Relaxed crystal structures

CuVO2 (C2/m), relaxed in r2SCAN+U:
{"group": "C2/m", "cell": {"a": 5.243, "b": 2.977, "c": 5.974, "beta": 105.53}, "sites": [["Cu", "2a", 0, 0, 0], ["V", "2d", 0, 0.5, 0.5], ["O", "4i", 0.1062, 0, 0.3188]]}

CuVO3 (R3c), no spin, relaxed in r2SCAN+U:
{"group": "R3c", "cell": {"a": 5.012, "c": 13.658}, "sites": [["V", "6a", 0, 0, 0], ["Cu", "6a", 0, 0, 0.2805], ["O", "18b", 0.0451, 0.3326, 0.056]]}
